Relaxed structures from a DFT study of W on Cu's site in Cu (Fm-3m)

They can include metastable forms and reference structures, such as a clean host or a free molecule. Learned potentials proposed many of the starting structures, and made any amorphous part.

A periodic cell (Cu215W), relaxed in r2SCAN:
216
Lattice="0 10.7276 10.7276 10.7276 0 10.7276 10.7276 10.7276 0" pbc="T T T"
W 0 0 0
Cu 1.816 1.816 0
Cu 3.589 3.589 0
Cu 5.364 5.364 0
Cu 7.139 7.139 0
Cu 8.911 8.911 0
Cu 1.816 0 1.816
Cu 0 1.816 1.816
Cu 3.587 1.796 1.796
Cu 1.796 3.587 1.796
Cu 5.367 3.578 1.79
Cu 3.578 5.367 1.79
Cu 7.15 5.361 1.79
Cu 5.361 7.15 1.79
Cu 8.932 7.141 1.796
Cu 7.141 8.932 1.796
Cu 10.728 8.911 1.816
Cu 8.911 10.728 1.816
Cu 3.589 0 3.589
Cu 1.796 1.796 3.587
Cu 5.367 1.79 3.578
Cu 0 3.589 3.589
Cu 3.58 3.58 3.58
Cu 7.152 3.576 3.576
Cu 1.79 5.367 3.578
Cu 5.364 5.364 3.577
Cu 8.938 5.361 3.578
Cu 7.148 7.148 3.58
Cu 10.728 7.139 3.589
Cu 3.576 7.152 3.576
Cu 5.361 8.938 3.578
Cu 8.932 8.932 3.587
Cu 7.139 10.728 3.589
Cu 10.728 10.728 3.579
Cu 5.364 0 5.364
Cu 3.578 1.79 5.367
Cu 7.15 1.79 5.361
Cu 1.79 3.578 5.367
Cu 5.364 3.577 5.364
Cu 8.938 3.578 5.361
Cu 0 5.364 5.364
Cu 3.577 5.364 5.364
Cu 7.15 5.364 5.364
Cu 10.728 5.364 5.364
Cu 1.79 7.15 5.361
Cu 8.938 7.15 5.367
Cu 12.517 7.15 5.367
Cu 5.364 7.15 5.364
Cu 3.578 8.938 5.361
Cu 7.15 8.938 5.367
Cu 10.728 8.939 5.364
Cu 14.305 8.938 5.367
Cu 5.364 10.728 5.364
Cu 8.939 10.728 5.364
Cu 12.516 10.728 5.364
Cu 7.15 12.517 5.367
Cu 10.728 12.516 5.364
Cu 8.938 14.305 5.367
Cu 7.139 0 7.139
Cu 5.361 1.79 7.15
Cu 8.932 1.796 7.141
Cu 7.148 3.58 7.148
Cu 10.728 3.589 7.139
Cu 1.79 5.361 7.15
Cu 8.938 5.367 7.15
Cu 12.517 5.367 7.15
Cu 0 7.139 7.139
Cu 3.58 7.148 7.148
Cu 1.796 8.932 7.141
Cu 5.367 8.938 7.15
Cu 16.088 8.938 7.15
Cu 3.589 10.728 7.139
Cu 10.728 10.728 7.149
Cu 5.367 12.517 7.15
Cu 8.938 16.088 7.15
Cu 3.576 3.576 7.152
Cu 5.364 5.364 7.15
Cu 7.152 7.152 7.152
Cu 10.728 7.152 7.152
Cu 14.303 7.152 7.152
Cu 8.94 8.94 7.153
Cu 12.515 8.94 7.153
Cu 7.152 10.728 7.152
Cu 14.303 10.728 7.152
Cu 8.94 12.515 7.153
Cu 12.515 12.515 7.153
Cu 7.152 14.303 7.152
Cu 10.728 14.303 7.152
Cu 8.911 0 8.911
Cu 7.141 1.796 8.932
Cu 10.728 1.816 8.911
Cu 5.361 3.578 8.938
Cu 8.932 3.587 8.932
Cu 3.578 5.361 8.938
Cu 7.15 5.367 8.938
Cu 10.728 5.364 8.939
Cu 14.305 5.367 8.938
Cu 1.796 7.141 8.932
Cu 5.367 7.15 8.938
Cu 16.088 7.15 8.938
Cu 8.94 7.153 8.94
Cu 12.515 7.153 8.94
Cu 0 8.911 8.911
Cu 3.587 8.932 8.932
Cu 7.153 8.94 8.94
Cu 10.728 8.94 8.94
Cu 14.302 8.94 8.94
Cu 1.816 10.728 8.911
Cu 5.364 10.728 8.939
Cu 8.94 10.728 8.94
Cu 12.515 10.728 8.94
Cu 16.092 10.728 8.939
Cu 7.153 12.515 8.94
Cu 10.728 12.515 8.94
Cu 14.302 12.515 8.94
Cu 5.367 14.305 8.938
Cu 8.94 14.302 8.94
Cu 12.515 14.302 8.94
Cu 7.15 16.088 8.938
Cu 10.728 16.092 8.939
Cu 8.911 1.816 10.728
Cu 7.139 3.589 10.728
Cu 10.728 3.579 10.728
Cu 5.364 5.364 10.728
Cu 8.939 5.364 10.728
Cu 12.516 5.364 10.728
Cu 3.589 7.139 10.728
Cu 10.728 7.149 10.728
Cu 7.152 7.152 10.728
Cu 14.303 7.152 10.728
Cu 1.816 8.911 10.728
Cu 5.364 8.939 10.728
Cu 8.94 8.94 10.728
Cu 12.515 8.94 10.728
Cu 16.092 8.939 10.728
Cu 3.579 10.728 10.728
Cu 7.149 10.728 10.728
Cu 10.728 10.728 10.728
Cu 14.306 10.728 10.728
Cu 17.876 10.728 10.728
Cu 5.364 12.516 10.728
Cu 8.94 12.515 10.728
Cu 12.515 12.515 10.728
Cu 16.092 12.516 10.728
Cu 7.152 14.303 10.728
Cu 10.728 14.306 10.728
Cu 14.303 14.303 10.728
Cu 8.939 16.092 10.728
Cu 12.516 16.092 10.728
Cu 10.728 17.876 10.728
Cu 7.15 5.367 12.517
Cu 10.728 5.364 12.516
Cu 5.367 7.15 12.517
Cu 8.94 7.153 12.515
Cu 12.515 7.153 12.515
Cu 7.153 8.94 12.515
Cu 10.728 8.94 12.515
Cu 14.302 8.94 12.515
Cu 5.364 10.728 12.516
Cu 8.94 10.728 12.515
Cu 12.515 10.728 12.515
Cu 16.092 10.728 12.516
Cu 7.153 12.515 12.515
Cu 10.728 12.515 12.515
Cu 14.302 12.515 12.515
Cu 17.868 12.523 12.523
Cu 8.94 14.302 12.515
Cu 12.515 14.302 12.515
Cu 16.088 14.305 12.517
Cu 19.66 14.314 12.523
Cu 10.728 16.092 12.516
Cu 14.305 16.088 12.517
Cu 12.523 17.868 12.523
Cu 14.314 19.66 12.523
Cu 8.938 5.367 14.305
Cu 7.152 7.152 14.303
Cu 10.728 7.152 14.303
Cu 5.367 8.938 14.305
Cu 8.94 8.94 14.302
Cu 12.515 8.94 14.302
Cu 7.152 10.728 14.303
Cu 10.728 10.728 14.306
Cu 14.303 10.728 14.303
Cu 8.94 12.515 14.302
Cu 12.515 12.515 14.302
Cu 16.088 12.517 14.305
Cu 19.66 12.523 14.314
Cu 10.728 14.303 14.303
Cu 14.303 14.303 14.303
Cu 17.875 14.308 14.308
Cu 12.517 16.088 14.305
Cu 16.091 16.091 14.305
Cu 14.308 17.875 14.308
Cu 12.523 19.66 14.314
Cu 8.938 7.15 16.088
Cu 7.15 8.938 16.088
Cu 10.728 8.939 16.092
Cu 8.939 10.728 16.092
Cu 12.516 10.728 16.092
Cu 10.728 12.516 16.092
Cu 14.305 12.517 16.088
Cu 12.517 14.305 16.088
Cu 16.091 14.305 16.091
Cu 14.305 16.091 16.091
Cu 17.878 16.091 16.091
Cu 16.091 17.878 16.091
Cu 10.728 10.728 17.876
Cu 12.523 12.523 17.868
Cu 14.308 14.308 17.875
Cu 16.091 16.091 17.878
Cu 17.875 17.875 17.875
Cu 19.66 19.66 17.868
Cu 14.314 12.523 19.66
Cu 12.523 14.314 19.66
Cu 19.66 17.868 19.66
Cu 17.868 19.66 19.66
